Relaxed surfaces of TaCo4Ni15 (P4/mmm)

Miller indices refer to the conventional cell with roughly a = 3.6 Å, c = 17.6 Å. A slab's termination, or an adsorbate's site, needn't be the most stable one. Unless it was free, the lattice is the bulk crystal's, which may come from another functional.

A (001) slab (8 Co, 30 Ni and 2 Ta atoms, net moment 0.5 μB), relaxed in r2SCAN with the first 32 atoms held:
40
Lattice="3.5333 0 0 0 3.5333 0 0 0 48.2501" pbc="T T F"
Co 0 0 10.907
Ni 1.767 1.767 10.905
Ni 1.767 0 12.631
Ni 0 1.767 12.631
Co 0 0 14.355
Ni 1.767 1.767 14.357
Ni 1.767 0 16.074
Ni 0 1.767 16.074
Co 0 0 17.773
Ni 1.767 1.767 17.812
Ni 1.767 0 19.549
Ni 0 1.767 19.549
Ta 0 0 21.403
Ni 1.767 1.767 21.403
Ni 1.767 0 23.257
Ni 0 1.767 23.257
Co 0 0 25.032
Ni 1.767 1.767 24.993
Ni 1.767 0 26.732
Ni 0 1.767 26.732
Ni 1.767 1.767 28.448
Co 0 0 28.45
Ni 1.767 0 30.174
Ni 0 1.767 30.174
Co 0 0 31.899
Ni 1.767 1.767 31.9
Ni 1.767 0 33.617
Ni 0 1.767 33.617
Co 0 0 35.316
Ni 1.767 1.767 35.355
Ni 1.767 0 37.092
Ni 0 1.767 37.092
Co 0 0 7.465
Ni 1.767 1.767 7.536
Ni 1.767 0 9.18
Ni 0 1.767 9.18
Ta 0 0 38.972
Ni 1.767 1.767 38.956
Ni 1.767 0 40.728
Ni 0 1.767 40.728

A (001) slab with H2O added as an adsorbate (16 Co, 2 H, 60 Ni, 1 O and 4 Ta atoms, net moment 1.4 μB), relaxed in r2SCAN with the first 72 atoms held:
83
Lattice="3.5333 3.5333 0 -3.5333 3.5333 0 0 0 48.2501" pbc="T T F"
Ni 0 1.767 6.272
Ni -1.767 3.533 6.272
Ni 1.767 3.533 6.272
Ni 0 5.3 6.272
Ta 0 0 8.028
Ni -1.767 1.767 8.044
Ni 1.767 1.767 8.044
Ta 0 3.533 8.028
Ni 0 1.767 9.908
Ni -1.767 3.533 9.908
Ni 1.767 3.533 9.908
Ni 0 5.3 9.908
Ni -1.767 1.767 11.645
Ni 1.767 1.767 11.645
Co 0 0 11.684
Co 0 3.533 11.684
Ni 0 1.767 13.383
Ni -1.767 3.533 13.383
Ni 1.767 3.533 13.383
Ni 0 5.3 13.383
Co 0 0 15.101
Ni -1.767 1.767 15.1
Ni 1.767 1.767 15.1
Co 0 3.533 15.101
Ni 0 1.767 16.826
Ni -1.767 3.533 16.826
Ni 1.767 3.533 16.826
Ni 0 5.3 16.826
Co 0 0 18.55
Ni -1.767 1.767 18.552
Ni 1.767 1.767 18.552
Co 0 3.533 18.55
Ni 0 1.767 20.268
Ni -1.767 3.533 20.268
Ni 1.767 3.533 20.268
Ni 0 5.3 20.268
Co 0 0 21.968
Ni -1.767 1.767 22.007
Ni 1.767 1.767 22.007
Co 0 3.533 21.968
Ni 0 1.767 23.743
Ni -1.767 3.533 23.743
Ni 1.767 3.533 23.743
Ni 0 5.3 23.743
Ta 0 0 25.597
Ni -1.767 1.767 25.597
Ni 1.767 1.767 25.597
Ta 0 3.533 25.597
Ni 0 1.767 27.451
Ni -1.767 3.533 27.451
Ni 1.767 3.533 27.451
Ni 0 5.3 27.451
Co 0 0 29.227
Ni -1.767 1.767 29.188
Ni 1.767 1.767 29.188
Co 0 3.533 29.227
Ni 0 1.767 30.927
Ni -1.767 3.533 30.927
Ni 1.767 3.533 30.927
Ni 0 5.3 30.927
Co 0 0 32.645
Ni -1.767 1.767 32.643
Ni 1.767 1.767 32.643
Co 0 3.533 32.645
Ni 0 1.767 34.369
Ni -1.767 3.533 34.369
Ni 1.767 3.533 34.369
Ni 0 5.3 34.369
Co 0 0 36.093
Ni -1.767 1.767 36.095
Ni 1.767 1.767 36.095
Co 0 3.533 36.093
Ni -0.002 1.759 37.82
Ni -1.775 3.533 37.819
Ni 1.775 3.533 37.82
Ni -0.002 5.307 37.82
Ni 1.767 1.769 39.444
Ni 1.767 5.298 39.444
Co -0.005 3.533 39.521
Co -3.519 3.533 39.602
O 3.352 3.533 41.78
H 2.765 2.767 41.864
H 2.765 4.3 41.864

A (001) slab with H2O added as an adsorbate (16 Co, 2 H, 60 Ni, 1 O and 4 Ta atoms, net moment 1.2 μB), relaxed in r2SCAN with the first 72 atoms held:
83
Lattice="3.5333 3.5333 0 -3.5333 3.5333 0 0 0 48.2501" pbc="T T F"
Co 0 0 6.215
Co 0 3.533 6.215
Ni -1.767 1.767 6.286
Ni 1.767 1.767 6.286
Ni 0 1.767 7.93
Ni -1.767 3.533 7.93
Ni 1.767 3.533 7.93
Ni 0 5.3 7.93
Co 0 0 9.657
Ni -1.767 1.767 9.655
Ni 1.767 1.767 9.655
Co 0 3.533 9.657
Ni 0 1.767 11.381
Ni -1.767 3.533 11.381
Ni 1.767 3.533 11.381
Ni 0 5.3 11.381
Co 0 0 13.105
Ni -1.767 1.767 13.107
Ni 1.767 1.767 13.107
Co 0 3.533 13.105
Ni 0 1.767 14.824
Ni -1.767 3.533 14.824
Ni 1.767 3.533 14.824
Ni 0 5.3 14.824
Co 0 0 16.523
Co 0 3.533 16.523
Ni -1.767 1.767 16.562
Ni 1.767 1.767 16.562
Ni 0 1.767 18.299
Ni -1.767 3.533 18.299
Ni 1.767 3.533 18.299
Ni 0 5.3 18.299
Ta 0 0 20.153
Ni -1.767 1.767 20.153
Ni 1.767 1.767 20.153
Ta 0 3.533 20.153
Ni 0 1.767 22.007
Ni -1.767 3.533 22.007
Ni 1.767 3.533 22.007
Ni 0 5.3 22.007
Ni -1.767 1.767 23.743
Ni 1.767 1.767 23.743
Co 0 0 23.782
Co 0 3.533 23.782
Ni 0 1.767 25.482
Ni -1.767 3.533 25.482
Ni 1.767 3.533 25.482
Ni 0 5.3 25.482
Co 0 0 27.2
Ni -1.767 1.767 27.198
Ni 1.767 1.767 27.198
Co 0 3.533 27.2
Ni 0 1.767 28.924
Ni -1.767 3.533 28.924
Ni 1.767 3.533 28.924
Ni 0 5.3 28.924
Co 0 0 30.649
Co 0 3.533 30.649
Ni -1.767 1.767 30.65
Ni 1.767 1.767 30.65
Ni 0 1.767 32.367
Ni -1.767 3.533 32.367
Ni 1.767 3.533 32.367
Ni 0 5.3 32.367
Co 0 0 34.066
Ni -1.767 1.767 34.105
Ni 1.767 1.767 34.105
Co 0 3.533 34.066
Ni 0 1.767 35.842
Ni -1.767 3.533 35.842
Ni 1.767 3.533 35.842
Ni 0 5.3 35.842
Ni -1.766 1.774 37.702
Ta -3.529 3.536 37.727
Ta -0.003 3.536 37.722
Ni -1.767 5.297 37.7
Ni 0 1.767 39.461
Ni -1.762 3.549 39.543
Ni 1.768 3.532 39.478
Ni 0 5.298 39.46
H -2.085 2.389 41.679
O -1.892 3.341 41.678
H -2.74 3.774 41.851

A (001) slab with NH3 added as an adsorbate (16 Co, 3 H, 1 N, 60 Ni and 4 Ta atoms, net moment 1.5 μB), relaxed in r2SCAN with the first 72 atoms held:
84
Lattice="3.5333 3.5333 0 -3.5333 3.5333 0 0 0 48.2501" pbc="T T F"
Ni 0 1.767 6.272
Ni -1.767 3.533 6.272
Ni 1.767 3.533 6.272
Ni 0 5.3 6.272
Ta 0 0 8.028
Ni -1.767 1.767 8.044
Ni 1.767 1.767 8.044
Ta 0 3.533 8.028
Ni 0 1.767 9.908
Ni -1.767 3.533 9.908
Ni 1.767 3.533 9.908
Ni 0 5.3 9.908
Ni -1.767 1.767 11.645
Ni 1.767 1.767 11.645
Co 0 0 11.684
Co 0 3.533 11.684
Ni 0 1.767 13.383
Ni -1.767 3.533 13.383
Ni 1.767 3.533 13.383
Ni 0 5.3 13.383
Co 0 0 15.101
Ni -1.767 1.767 15.1
Ni 1.767 1.767 15.1
Co 0 3.533 15.101
Ni 0 1.767 16.826
Ni -1.767 3.533 16.826
Ni 1.767 3.533 16.826
Ni 0 5.3 16.826
Co 0 0 18.55
Ni -1.767 1.767 18.552
Ni 1.767 1.767 18.552
Co 0 3.533 18.55
Ni 0 1.767 20.268
Ni -1.767 3.533 20.268
Ni 1.767 3.533 20.268
Ni 0 5.3 20.268
Co 0 0 21.968
Ni -1.767 1.767 22.007
Ni 1.767 1.767 22.007
Co 0 3.533 21.968
Ni 0 1.767 23.743
Ni -1.767 3.533 23.743
Ni 1.767 3.533 23.743
Ni 0 5.3 23.743
Ta 0 0 25.597
Ni -1.767 1.767 25.597
Ni 1.767 1.767 25.597
Ta 0 3.533 25.597
Ni 0 1.767 27.451
Ni -1.767 3.533 27.451
Ni 1.767 3.533 27.451
Ni 0 5.3 27.451
Co 0 0 29.227
Ni -1.767 1.767 29.188
Ni 1.767 1.767 29.188
Co 0 3.533 29.227
Ni 0 1.767 30.927
Ni -1.767 3.533 30.927
Ni 1.767 3.533 30.927
Ni 0 5.3 30.927
Co 0 0 32.645
Ni -1.767 1.767 32.643
Ni 1.767 1.767 32.643
Co 0 3.533 32.645
Ni 0 1.767 34.369
Ni -1.767 3.533 34.369
Ni 1.767 3.533 34.369
Ni 0 5.3 34.369
Co 0 0 36.093
Ni -1.767 1.767 36.095
Ni 1.767 1.767 36.095
Co 0 3.533 36.093
Ni 0.001 1.758 37.819
Ni -1.775 3.533 37.818
Ni 1.776 3.533 37.819
Ni 0.001 5.309 37.819
Ni 1.767 1.767 39.446
Ni 1.767 5.298 39.446
Co -0.001 3.533 39.517
Co -3.53 3.533 39.612
N -0.005 7.058 41.697
H 0.516 0.789 42.048
H 2.57 3.581 42.023
H 0.417 6.203 42.042

A (001) slab with NH3 added as an adsorbate (16 Co, 3 H, 1 N, 60 Ni and 4 Ta atoms, net moment 1.2 μB), relaxed in r2SCAN with the first 72 atoms held:
84
Lattice="3.5333 3.5333 0 -3.5333 3.5333 0 0 0 48.2501" pbc="T T F"
Co 0 0 6.215
Co 0 3.533 6.215
Ni -1.767 1.767 6.286
Ni 1.767 1.767 6.286
Ni 0 1.767 7.93
Ni -1.767 3.533 7.93
Ni 1.767 3.533 7.93
Ni 0 5.3 7.93
Co 0 0 9.657
Ni -1.767 1.767 9.655
Ni 1.767 1.767 9.655
Co 0 3.533 9.657
Ni 0 1.767 11.381
Ni -1.767 3.533 11.381
Ni 1.767 3.533 11.381
Ni 0 5.3 11.381
Co 0 0 13.105
Ni -1.767 1.767 13.107
Ni 1.767 1.767 13.107
Co 0 3.533 13.105
Ni 0 1.767 14.824
Ni -1.767 3.533 14.824
Ni 1.767 3.533 14.824
Ni 0 5.3 14.824
Co 0 0 16.523
Co 0 3.533 16.523
Ni -1.767 1.767 16.562
Ni 1.767 1.767 16.562
Ni 0 1.767 18.299
Ni -1.767 3.533 18.299
Ni 1.767 3.533 18.299
Ni 0 5.3 18.299
Ta 0 0 20.153
Ni -1.767 1.767 20.153
Ni 1.767 1.767 20.153
Ta 0 3.533 20.153
Ni 0 1.767 22.007
Ni -1.767 3.533 22.007
Ni 1.767 3.533 22.007
Ni 0 5.3 22.007
Ni -1.767 1.767 23.743
Ni 1.767 1.767 23.743
Co 0 0 23.782
Co 0 3.533 23.782
Ni 0 1.767 25.482
Ni -1.767 3.533 25.482
Ni 1.767 3.533 25.482
Ni 0 5.3 25.482
Co 0 0 27.2
Ni -1.767 1.767 27.198
Ni 1.767 1.767 27.198
Co 0 3.533 27.2
Ni 0 1.767 28.924
Ni -1.767 3.533 28.924
Ni 1.767 3.533 28.924
Ni 0 5.3 28.924
Co 0 0 30.649
Co 0 3.533 30.649
Ni -1.767 1.767 30.65
Ni 1.767 1.767 30.65
Ni 0 1.767 32.367
Ni -1.767 3.533 32.367
Ni 1.767 3.533 32.367
Ni 0 5.3 32.367
Co 0 0 34.066
Ni -1.767 1.767 34.105
Ni 1.767 1.767 34.105
Co 0 3.533 34.066
Ni 0 1.767 35.842
Ni -1.767 3.533 35.842
Ni 1.767 3.533 35.842
Ni 0 5.3 35.842
Ta 0.001 0.006 37.728
Ta 0.001 3.527 37.728
Ni -1.749 5.3 37.699
Ni 1.749 5.3 37.697
Ni -0.002 1.767 39.484
Ni -1.767 3.534 39.461
Ni 1.767 3.533 39.461
Ni 0.005 5.3 39.572
N -0.022 5.3 41.601
H 0.46 4.475 41.945
H -0.976 5.3 41.947
H 0.46 6.125 41.945
